Relaxed structures from a DFT study of an O vacancy near the interface of amorphous Al2O3 on amorphous InGaZnO4

They can include metastable forms and reference structures, such as a clean host or a free molecule. Learned potentials proposed many of the starting structures, and made any amorphous part.

A periodic cell (Al52Ga20In20O157Zn20, charge -1, net moment 1 μB), relaxed in r2SCAN:
269
Lattice="11 0 0 0 11 0 0 0 25.6374" pbc="T T T"
O 0.275 9.9 0.241
Ga 8.389 3.992 0.348
O 7.691 9.433 0.28
In 2.628 3.894 0.499
Zn 3.574 0.505 0.684
O 5.742 7.205 0.689
Zn 7.237 0.26 0.845
O 5.785 3.221 1.133
Ga 5.671 5.292 1.074
In 3.621 7.552 1.051
O 1.448 7.741 1.125
In 0.128 6.117 1.178
O 3.827 5.41 1.266
O 9.067 5.565 1.272
In 9.427 8.874 1.285
O 9.075 2.847 1.597
Zn 10.996 2.875 1.613
O 3.331 9.805 1.609
O 0.35 0.974 1.717
O 3.074 2.151 1.661
Zn 1.445 9.675 1.839
O 1.014 4.396 2.148
O 5.808 0.291 2.34
O 8.689 10.762 2.405
Ga 5.732 2.125 2.546
O 6.335 5.488 2.86
Ga 10.315 0.318 3.073
Zn 8.35 5.682 3.093
O 4.227 7.676 3.088
Ga 2.796 2.007 3.462
Zn 8.82 2.831 3.522
O 0.819 6.669 3.511
O 0.377 9.792 3.487
In 4.223 9.871 3.515
O 7.095 2.132 3.803
Ga 10.513 8.036 3.763
O 4.539 2.703 3.879
Zn 4.897 4.705 3.989
Ga 1.261 4.848 3.962
Zn 2.673 7.143 4.132
In 7.297 10.946 4.119
O 2.87 0.352 4.204
O 9.372 4.474 4.319
In 5.958 7.293 4.282
O 1.587 2.999 4.384
O 5.99 9.36 4.444
O 10.067 1.482 4.472
O 3.108 5.245 4.531
O 7.919 6.833 4.837
O 2.861 8.788 5.088
Zn 1.522 10.163 5.056
O 8.716 10.087 5.428
Ga 5.657 2.444 5.492
O 6.121 4.249 5.533
O 10.556 8.095 5.59
Zn 0.048 2.99 5.666
O 6.494 0.889 5.908
O 0.8 4.952 5.87
In 8.248 4.949 5.992
O 5.041 6.825 6.131
In 2.728 4.089 6.39
In 9.715 0.56 6.476
In 8.611 8.243 6.504
O 4.079 2.363 6.572
Zn 0.216 6.599 6.66
O 0.767 10.76 6.743
In 3.801 8.275 6.899
O 9.639 2.657 7.012
Zn 2.682 0.952 7.061
O 1.429 2.559 7.172
O 9.33 6.332 7.343
O 4.068 10.389 7.275
Zn 5.606 5.398 7.381
O 1.657 7.71 7.591
In 6.293 10.82 7.644
O 6.992 8.809 7.738
O 7.373 4.436 7.819
Ga 0.771 9.335 7.946
O 3.944 4.528 8.039
O 8.371 0.419 8.125
In 8.034 2.557 8.527
Ga 4.352 2.722 8.542
O 6.015 1.875 8.626
O 10.068 9.055 8.63
In 0.201 3.066 8.807
Zn 8.499 5.535 9.018
O 4.133 8.316 9.013
O 3.265 1.179 9.085
Ga 3.814 10.218 9.186
O 5.896 6.118 9.268
O 1.911 9.776 9.382
O 10.879 1.137 9.562
O 9.399 3.828 9.649
Zn 2.221 7.579 9.56
In 6.271 8.156 9.615
O 5.629 10.386 9.794
O 1.671 3.892 10.017
In 9.294 10.906 9.975
Zn 1.594 0.554 10.102
Ga 9.963 7.901 10.14
O 8.291 7.071 10.228
Ga 4.668 5.281 10.331
O 4.515 3.413 10.377
O 0.467 6.916 10.378
Zn 6.059 1.268 10.536
O 8.018 1.513 10.583
O 3.181 6.405 10.765
Ga 2.862 3.004 11.196
O 9.761 9.367 11.313
In 1.193 5.324 11.599
O 2.173 1.39 11.701
In 9.181 2.842 11.706
O 3.38 9.347 11.827
O 5.425 5.917 12.012
Zn 7.516 6.27 11.953
Ga 4.217 7.505 11.967
O 5.889 8.481 11.97
O 5.205 1.214 12.242
O 10.949 3.667 12.256
O 8.119 4.529 12.403
Zn 5.007 10.316 12.363
O 2.829 4.229 12.543
O 10.11 1.069 12.772
Ga 0.933 1.259 13.038
Ga 9.797 8.929 13.105
O 8.307 7.734 13.228
Ga 2.292 9.111 13.318
Zn 4.353 4.891 13.423
O 0.554 8.27 13.426
O 3.266 7.343 13.513
Ga 5.924 2.029 13.685
O 0.594 5.6 13.653
O 7.777 2.175 13.775
Ga 6.691 8.432 13.758
O 1.537 10.747 13.909
O 5.87 3.835 14.027
Al 0.063 3.978 14.037
Al 7.756 4.048 14.057
O 6.265 10.188 14.066
O 1.002 2.509 14.343
O 9.503 9.927 14.604
Al 0.667 6.976 14.652
In 9.314 1.064 14.781
O 9.451 3.789 14.845
O 7.484 5.565 15.047
O 3.13 9.232 15.107
O 5.753 7.599 15.228
Al 3.662 7.505 15.322
O 5.328 1.443 15.383
O 4.139 5.692 15.351
O 10.229 7.231 15.622
Al 1.963 10.44 15.64
Al 6.202 10.925 15.667
O 3.09 3.397 15.842
Al 5.842 5.68 15.824
O 1.992 6.774 15.754
Al 8.664 6.485 16.047
Al 1.426 2.517 16.087
O 0.684 4.26 16.116
Al 2.469 5.046 16.091
Al 9.851 8.971 16.067
O 7.843 0.306 16.225
O 2.269 0.993 16.317
Al 4.615 2.755 16.418
O 8.208 8.237 16.369
O 0.492 9.664 16.377
O 10.554 1.865 16.485
Al 9.849 3.573 16.666
O 5.762 4.095 16.784
O 5.553 9.748 16.799
Al 6.53 8.21 16.931
O 8.094 2.805 17.244
O 8.951 5.142 17.198
O 3.983 7.662 17.299
O 6.665 6.381 17.371
Al 7.301 4.321 17.623
O 2.757 10.164 17.718
Al 7.919 1.148 17.776
O 4.321 1.935 17.942
O 2.547 5.207 17.865
Al 4.215 9.307 17.855
O 1.563 2.576 18.07
Al 1.012 9.583 18.085
Al 2.658 1.052 18.154
Al 2.756 6.873 18.337
O 10.338 3.511 18.505
Al 10.905 1.787 18.639
Al 1.174 4.301 18.639
O 1.396 7.946 18.564
O 10.209 9.095 18.563
O 6.508 0.53 18.651
O 6.76 8.495 18.715
O 0.891 0.204 18.834
O 9.34 0.811 18.763
O 0.141 5.748 18.897
Al 7.223 6.782 19.148
Al 9.477 5.046 19.209
O 7.489 4.738 19.336
O 8.962 6.836 19.329
Al 10.716 7.44 19.275
Al 5.149 1.514 19.484
O 4.574 9.341 19.641
Al 9.502 10.301 19.663
Al 6.404 9.964 19.797
O 3.353 0.897 19.904
O 3.48 6.733 19.95
O 0.467 1.915 20.446
O 1.895 4.235 20.353
O 5.974 6.382 20.356
O 6.033 2.794 20.476
O 8.015 10.167 20.518
Al 1.005 0.201 20.72
Al 4.866 7.758 20.743
Al 6.186 4.62 20.804
O 5.588 0.348 20.879
O 9.782 4.719 20.94
O 2.098 9.754 20.857
O 0.132 7.485 21.003
Al 3.786 10.479 20.955
Al 2.971 5.466 21.063
O 10.471 10.378 21.087
Al 1.319 2.987 21.486
O 6.226 8.765 21.462
O 4.405 4.567 21.636
Al 6.639 1.643 21.847
Al 0.068 5.793 21.803
Al 1.689 8.175 21.785
O 3.644 8.215 22.019
Al 7.614 9.602 22.147
O 1.838 6.267 22.159
O 8.303 2.361 22.31
O 7.214 4.862 22.327
Al 8.91 4.218 22.41
O 1.036 0.482 22.53
O 2.721 2.464 22.519
O 0.415 3.95 22.633
O 3.896 10.916 22.766
Al 4.186 3.368 22.927
Al 10.628 10.259 22.877
O 6.992 0.084 22.998
O 9.095 9.086 22.994
O 5.652 2.395 23.141
O 9.796 5.953 23.079
Al 2.503 0.849 23.322
O 0.788 8.873 23.27
O 5.05 6.405 23.641
Al 4.189 7.89 23.645
Al 6.629 5.784 23.734
Al 9.328 7.482 23.787
Al 5.376 10.799 23.768
Al 8.731 1.755 23.942
O 10.027 0.554 24.179
O 7.62 7.194 24.197
O 9.335 3.6 24.279
Al 0.149 3.913 24.335
O 5.414 9.095 24.265
O 4.112 3.464 24.689
O 2.855 8.069 24.748
O 2.158 0.512 24.973
Al 5.725 2.522 25.047
Al 1.06 8.425 25.015
O 5.17 0.775 25.223
O 7.511 1.882 25.218
O 6.822 4.72 25.184
O 1.064 5.118 25.197
O 10.347 7.612 25.231
Al 6.623 8.237 25.249
O 0.613 2.55 25.331
Al 0.444 0.712 25.499

A periodic cell (Al52Ga20In20O157Zn20), relaxed in r2SCAN:
269
Lattice="11 0 0 0 11 0 0 0 25.6374" pbc="T T T"
O 7.695 9.435 0.308
O 0.276 9.897 0.264
Ga 8.38 3.948 0.362
In 2.637 3.892 0.515
Zn 3.578 0.495 0.68
O 5.752 7.207 0.707
Zn 7.21 0.249 0.858
Ga 5.685 5.295 1.086
In 3.631 7.546 1.062
O 1.455 7.731 1.137
O 5.809 3.214 1.157
In 0.13 6.107 1.163
O 3.84 5.404 1.297
O 9.078 5.531 1.28
In 9.441 8.883 1.298
O 9.07 2.821 1.635
Zn 10.991 2.871 1.627
O 3.341 9.803 1.627
O 0.356 0.971 1.748
O 3.092 2.141 1.669
Zn 1.456 9.665 1.849
O 1.014 4.393 2.156
O 5.817 0.278 2.369
O 8.706 10.735 2.481
Ga 5.743 2.109 2.562
O 6.355 5.492 2.878
Ga 10.338 0.315 3.119
Zn 8.374 5.659 3.096
O 4.271 7.681 3.102
Ga 2.821 1.993 3.467
O 0.862 6.662 3.538
O 0.393 9.776 3.5
In 4.266 9.876 3.516
Zn 8.828 2.792 3.557
O 7.091 2.11 3.846
Ga 10.539 8.01 3.77
O 4.558 2.697 3.896
Zn 4.917 4.701 3.99
Ga 1.282 4.839 3.964
Zn 2.713 7.139 4.139
O 2.908 0.348 4.236
In 7.356 10.94 4.203
O 9.367 4.444 4.342
In 6.009 7.307 4.283
O 1.61 2.985 4.384
O 10.068 1.447 4.543
O 3.129 5.235 4.543
O 6.021 9.374 4.484
O 7.961 6.841 4.846
Zn 1.55 10.139 5.043
O 2.905 8.783 5.098
Ga 5.704 2.429 5.496
O 6.135 4.245 5.543
O 10.598 8.079 5.596
O 8.739 10.1 5.579
Zn 0.055 2.935 5.655
O 0.806 4.909 5.872
O 6.603 0.924 6.002
In 8.239 4.968 5.987
O 5.087 6.812 6.126
In 2.742 4.048 6.362
O 4.11 2.337 6.561
Zn 0.254 6.569 6.639
In 8.703 8.243 6.606
In 9.764 0.518 6.662
O 0.829 10.733 6.745
In 3.866 8.268 6.893
Zn 2.727 0.912 7.028
O 9.681 2.616 7.075
O 1.458 2.526 7.164
O 9.361 6.282 7.336
O 4.138 10.369 7.279
Zn 5.611 5.373 7.377
O 1.733 7.659 7.561
In 6.378 10.81 7.71
O 7.39 4.421 7.819
O 7.008 8.782 7.763
Ga 0.82 9.273 7.901
O 3.943 4.507 8.022
O 8.426 0.395 8.343
In 8.037 2.552 8.545
Ga 4.35 2.705 8.521
O 10.106 8.901 8.457
O 6.017 1.879 8.637
In 0.219 3.063 8.782
Zn 8.504 5.535 9.011
O 4.165 8.294 9.017
O 3.292 1.149 9.062
Ga 3.845 10.192 9.178
O 5.897 6.092 9.267
O 10.92 1.093 9.442
O 1.932 9.739 9.351
Zn 2.226 7.55 9.538
O 9.429 3.851 9.646
In 6.277 8.135 9.621
O 5.645 10.382 9.824
Zn 1.627 0.537 10.035
O 1.651 3.911 10.013
Ga 9.956 7.924 10.051
O 8.284 7.085 10.199
Ga 4.657 5.268 10.324
In 9.347 0.166 10.367
O 4.492 3.399 10.37
O 0.449 6.927 10.359
Zn 5.987 1.327 10.541
O 7.929 1.692 10.649
O 3.168 6.389 10.757
Ga 2.835 3.018 11.193
O 9.743 9.353 11.262
O 2.156 1.388 11.648
In 1.173 5.342 11.599
In 9.151 3.009 11.702
O 3.39 9.339 11.802
Zn 7.479 6.343 11.948
O 5.403 5.905 12.002
Ga 4.209 7.493 11.959
O 5.898 8.454 11.964
O 5.184 1.207 12.256
O 10.97 3.643 12.281
Zn 5.013 10.306 12.343
O 8.113 4.634 12.437
O 10.071 0.997 12.502
O 2.799 4.222 12.559
Ga 0.881 1.237 12.942
Ga 9.799 8.922 13.069
O 8.298 7.767 13.218
Ga 2.284 9.11 13.287
Zn 4.344 4.874 13.425
O 0.542 8.269 13.394
O 3.249 7.347 13.496
O 0.535 5.615 13.623
Ga 5.942 2.018 13.68
O 7.805 2.193 13.734
Ga 6.684 8.444 13.777
O 1.5 10.744 13.85
O 5.874 3.824 14.005
Al 0.059 3.985 14.081
Al 7.735 4.084 14.069
O 6.259 10.201 14.06
O 0.841 2.393 14.333
O 9.514 9.973 14.546
Al 0.641 6.982 14.633
In 9.321 1.094 14.75
O 9.416 3.796 14.848
O 7.458 5.595 15.05
O 3.095 9.239 15.08
O 5.73 7.616 15.226
O 4.126 5.697 15.334
Al 3.635 7.514 15.312
O 5.34 1.456 15.379
O 10.203 7.259 15.598
Al 1.924 10.452 15.593
O 1.97 6.768 15.724
Al 6.198 10.932 15.67
O 3.068 3.384 15.791
Al 5.821 5.713 15.837
O 0.678 4.25 15.998
Al 9.828 9.005 16.026
Al 1.396 2.499 16.062
Al 2.454 5.04 16.061
Al 8.644 6.508 16.051
O 7.847 0.317 16.208
O 2.25 0.987 16.294
O 8.186 8.274 16.336
Al 4.6 2.766 16.403
O 0.465 9.686 16.357
O 10.517 1.869 16.49
Al 9.799 3.567 16.67
O 5.741 4.117 16.777
O 5.535 9.757 16.796
Al 6.522 8.233 16.938
O 8.069 2.818 17.244
O 8.937 5.154 17.19
O 3.959 7.666 17.284
O 6.663 6.405 17.371
Al 7.279 4.337 17.628
O 2.744 10.172 17.716
Al 7.913 1.153 17.77
O 2.516 5.202 17.836
O 4.305 1.946 17.927
Al 4.196 9.31 17.855
O 1.546 2.586 18.039
Al 2.645 1.053 18.141
Al 0.997 9.593 18.07
Al 2.738 6.867 18.329
O 10.332 3.525 18.491
O 1.385 7.952 18.542
O 6.498 0.54 18.641
Al 10.894 1.793 18.639
O 10.206 9.109 18.569
Al 1.175 4.298 18.669
O 6.76 8.51 18.716
O 0.883 0.214 18.826
O 9.329 0.823 18.766
O 0.144 5.751 18.91
Al 9.473 5.058 19.212
Al 7.221 6.797 19.157
O 7.483 4.755 19.335
O 8.962 6.847 19.319
Al 10.716 7.452 19.274
Al 5.139 1.529 19.476
O 4.566 9.346 19.64
Al 9.496 10.312 19.667
Al 6.397 9.976 19.8
O 3.346 0.91 19.894
O 3.47 6.728 19.939
O 0.469 1.927 20.437
O 1.907 4.227 20.361
O 5.969 6.394 20.361
O 6.027 2.805 20.477
O 8.008 10.178 20.52
Al 1.003 0.208 20.716
Al 4.856 7.766 20.742
Al 6.183 4.631 20.816
O 5.58 0.361 20.874
O 9.777 4.729 20.941
O 2.101 9.763 20.864
O 0.131 7.498 21.003
Al 3.785 10.499 20.951
Al 2.97 5.471 21.072
O 10.469 10.389 21.09
Al 1.318 2.982 21.499
O 6.216 8.778 21.463
O 4.406 4.578 21.654
Al 6.636 1.653 21.848
Al 0.06 5.804 21.803
Al 1.688 8.181 21.79
O 3.637 8.196 22.027
Al 7.612 9.607 22.149
O 1.826 6.264 22.16
O 8.303 2.365 22.317
O 7.217 4.867 22.337
Al 8.916 4.218 22.416
O 1.033 0.499 22.527
O 2.722 2.472 22.538
O 0.396 3.937 22.637
O 3.898 10.92 22.771
Al 4.189 3.376 22.944
Al 10.628 10.266 22.879
O 6.993 0.091 23
O 9.092 9.089 22.998
O 9.797 5.957 23.086
O 5.654 2.398 23.152
Al 2.501 0.849 23.327
O 0.791 8.882 23.28
Al 6.635 5.783 23.75
O 5.056 6.405 23.671
Al 4.194 7.89 23.654
Al 9.33 7.485 23.794
Al 5.379 10.802 23.771
Al 8.732 1.751 23.945
O 10.031 0.551 24.192
O 7.626 7.194 24.215
O 9.337 3.593 24.296
Al 0.152 3.901 24.343
O 5.421 9.098 24.274
O 4.119 3.461 24.709
O 2.862 8.075 24.762
O 2.156 0.504 24.98
Al 1.067 8.427 25.023
Al 5.732 2.526 25.06
O 5.187 0.77 25.239
O 7.522 1.889 25.236
O 6.823 4.713 25.2
O 1.078 5.105 25.198
O 10.351 7.613 25.243
Al 6.629 8.24 25.261
O 0.611 2.544 25.353
Al 0.444 0.709 25.516

A periodic cell (Al52Ga20In20O157Zn20, charge +2), relaxed in r2SCAN:
269
Lattice="11 0 0 0 11 0 0 0 25.6374" pbc="T T T"
O 7.526 9.599 0.115
O 0.578 10.029 0.175
In 9.497 9.863 0.421
Zn 6.799 0.306 0.544
In 2.611 3.965 0.495
Zn 3.51 0.594 0.639
Ga 8.448 4.284 0.557
O 5.758 7.304 0.777
O 5.649 3.276 1.139
Ga 5.654 5.368 1.133
In 3.63 7.587 1.084
In 0.137 6.243 1.207
O 1.461 7.801 1.202
O 3.804 5.483 1.264
O 9.138 5.772 1.54
O 3.39 9.838 1.479
O 3.037 2.2 1.661
Zn 0.019 2.925 1.739
O 9.1 2.99 1.661
O 0.429 1.005 1.831
Zn 1.528 9.673 1.914
O 1.037 4.499 2.187
O 5.859 0.355 2.257
O 8.948 10.514 2.411
Ga 5.837 2.182 2.54
O 6.269 5.498 2.928
O 4.3 7.826 3.127
Ga 10.451 0.208 3.181
In 4.541 9.963 3.217
Ga 2.842 2.013 3.451
Zn 9.165 5.928 3.491
Zn 8.857 2.823 3.551
O 0.196 6.587 3.59
O 0.563 9.744 3.624
O 7.182 2.043 3.79
O 4.602 2.63 3.9
O 3.11 0.28 4.048
Zn 4.99 4.599 4.029
Ga 1.263 4.887 3.985
In 6.222 7.282 4.101
In 7.535 10.919 4.113
O 6.237 9.324 4.221
O 1.592 2.951 4.404
O 10.049 1.386 4.523
O 3.126 5.092 4.46
Zn 3.372 6.946 4.512
O 9.524 4.293 4.564
Ga 0.53 8.103 4.56
O 8.075 6.752 4.968
Zn 1.925 10.352 5.142
O 2.317 8.394 5.184
O 8.82 10.014 5.533
Ga 5.594 2.303 5.552
Zn 10.952 3.033 5.648
O 6.126 4.113 5.619
O 6.453 0.741 5.848
O 0.881 4.998 5.881
O 4.932 6.838 5.932
In 8.249 4.789 6.125
O 10.743 8.169 6.191
In 2.686 3.932 6.346
In 9.788 0.533 6.574
O 3.995 2.2 6.577
In 8.66 8.186 6.659
O 0.865 10.71 6.733
O 9.545 2.643 7.025
Zn 0.239 6.384 7.043
In 3.727 8.115 7.067
Zn 2.522 0.915 7.23
O 1.303 2.539 7.184
O 3.976 10.221 7.215
Zn 5.564 5.331 7.353
O 9.334 6.196 7.458
In 6.303 10.73 7.621
O 6.947 8.699 7.735
O 1.729 7.509 7.788
Ga 0.697 9.137 7.813
O 3.917 4.443 7.93
O 7.312 4.388 7.925
O 8.362 0.35 8.15
Ga 4.35 2.671 8.531
O 5.995 1.809 8.581
In 8.007 2.491 8.581
O 10.032 9.006 8.686
In 0.168 3.042 8.883
O 3.267 1.096 9.089
Zn 8.439 5.468 9.136
O 4.145 8.285 9.12
O 5.793 6.113 9.196
Ga 3.799 10.163 9.177
O 1.858 9.698 9.299
O 10.883 1.045 9.426
O 9.366 3.77 9.699
In 6.263 8.119 9.668
O 5.653 10.348 9.712
Zn 2.149 7.652 9.752
O 1.654 3.904 10.007
In 9.302 10.891 10.024
Zn 1.552 0.422 10.108
Ga 9.907 7.89 10.222
O 4.48 3.405 10.323
Ga 4.638 5.275 10.345
O 8.223 7.062 10.257
O 0.389 6.885 10.44
Zn 6.047 1.178 10.518
O 7.999 1.476 10.593
O 3.145 6.381 10.805
Ga 2.843 2.99 11.173
O 9.7 9.362 11.366
O 2.101 1.39 11.623
In 1.175 5.301 11.635
In 9.127 2.816 11.782
O 3.367 9.341 11.771
O 5.419 5.908 11.991
Zn 7.5 6.288 12.033
Ga 4.218 7.491 11.97
O 5.886 8.476 11.964
O 5.18 1.199 12.21
O 10.924 3.649 12.277
O 8.108 4.545 12.409
Zn 4.955 10.307 12.431
O 2.829 4.191 12.534
O 10.087 1.026 12.736
Ga 0.904 1.283 13.001
Ga 9.796 8.963 13.185
O 8.309 7.748 13.262
Ga 2.282 9.104 13.28
Zn 4.334 4.871 13.436
O 0.549 8.28 13.412
O 3.248 7.355 13.498
Ga 5.92 2.024 13.649
O 7.782 2.178 13.722
O 0.591 5.611 13.669
Ga 6.697 8.45 13.78
O 1.572 10.773 13.821
O 5.864 3.825 14.002
O 6.249 10.204 14.046
Al 0.053 3.991 14.068
Al 7.733 4.057 14.064
O 0.963 2.49 14.339
Al 0.67 7.003 14.662
O 9.519 9.943 14.693
In 9.314 1.066 14.784
O 9.427 3.788 14.848
O 7.471 5.583 15.038
O 3.185 9.277 15.044
O 5.74 7.615 15.219
O 5.31 1.457 15.347
O 4.136 5.713 15.324
Al 3.673 7.539 15.306
Al 2.013 10.496 15.536
Al 6.185 10.945 15.65
O 10.255 7.263 15.658
O 3.091 3.423 15.811
Al 5.831 5.714 15.825
O 2.005 6.809 15.758
Al 8.68 6.512 16
Al 1.437 2.536 16.069
O 0.68 4.277 16.078
Al 2.474 5.07 16.071
O 7.811 0.368 16.198
Al 9.885 8.995 16.209
O 2.305 1.02 16.277
O 8.191 8.235 16.333
O 0.597 9.678 16.277
Al 4.622 2.783 16.387
O 10.554 1.888 16.5
Al 9.827 3.596 16.662
O 5.763 4.121 16.759
O 5.581 9.76 16.791
Al 6.541 8.22 16.927
O 8.088 2.858 17.247
O 8.953 5.186 17.186
O 3.985 7.69 17.283
O 6.638 6.392 17.389
Al 7.289 4.38 17.614
Al 7.89 1.199 17.747
O 2.834 10.222 17.72
O 4.355 1.985 17.935
O 2.542 5.222 17.851
Al 4.256 9.323 17.854
O 1.57 2.596 18.035
Al 1.107 9.637 17.961
Al 2.7 1.099 18.112
Al 2.739 6.901 18.291
O 10.136 9.109 18.262
O 10.347 3.544 18.496
O 1.393 8.012 18.515
Al 10.896 1.793 18.551
Al 1.157 4.314 18.605
O 0.902 0.217 18.741
O 6.512 0.554 18.652
O 9.327 0.822 18.692
O 6.767 8.517 18.716
O 0.152 5.796 18.856
Al 7.228 6.802 19.15
Al 10.72 7.494 19.146
Al 9.482 5.096 19.165
O 7.522 4.784 19.336
O 8.977 6.899 19.312
Al 5.186 1.567 19.484
Al 9.457 10.269 19.482
O 4.587 9.353 19.648
Al 6.411 9.994 19.791
O 3.338 0.957 19.884
O 3.44 6.759 19.926
O 1.813 4.212 20.34
O 0.416 1.873 20.405
O 5.985 6.389 20.377
O 6.121 2.81 20.511
O 8.046 10.19 20.495
Al 1.021 0.193 20.591
Al 4.881 7.764 20.728
Al 6.252 4.636 20.839
O 10.55 10.213 20.811
O 5.578 0.377 20.875
O 9.822 4.816 20.913
O 0.16 7.615 20.891
O 2.151 9.774 20.853
Al 3.81 10.553 20.894
Al 2.948 5.423 20.981
Al 1.142 3.013 21.468
O 6.239 8.787 21.457
O 4.381 4.564 21.608
Al 10.996 5.999 21.671
Al 1.816 8.109 21.677
Al 6.677 1.676 21.919
O 3.658 8.104 22.03
O 1.771 6.203 22.062
Al 7.612 9.65 22.124
Al 9.075 4.164 22.415
O 7.322 4.857 22.365
O 0.854 0.362 22.528
O 8.365 2.372 22.5
O 2.575 2.487 22.478
Al 10.762 9.918 22.516
O 0.068 3.675 22.709
O 3.808 10.934 22.708
Al 4.096 3.358 22.879
O 6.93 0.075 22.99
O 9.159 9.152 22.968
O 5.586 2.423 23.126
O 9.906 6.045 23.092
Al 2.379 0.847 23.212
O 0.869 8.707 23.201
O 5.133 6.385 23.73
Al 4.192 7.814 23.656
Al 5.287 10.779 23.683
Al 6.721 5.777 23.768
Al 9.361 7.527 23.812
Al 8.734 1.962 24.221
O 7.658 7.257 24.191
O 5.34 9.09 24.233
Al 0.115 4.019 24.411
O 9.312 3.752 24.529
O 4.044 3.517 24.646
O 9.878 0.736 24.841
O 2.866 7.994 24.768
O 2.185 0.741 24.897
Al 5.617 2.578 25.026
Al 1.136 8.434 24.999
O 5.088 0.781 25.15
O 1.028 5.285 25.186
Al 6.571 8.248 25.209
O 7.342 1.97 25.257
O 6.895 4.885 25.345
O 10.306 7.883 25.271
O 0.705 2.74 25.478
Al 0.566 0.909 25.593
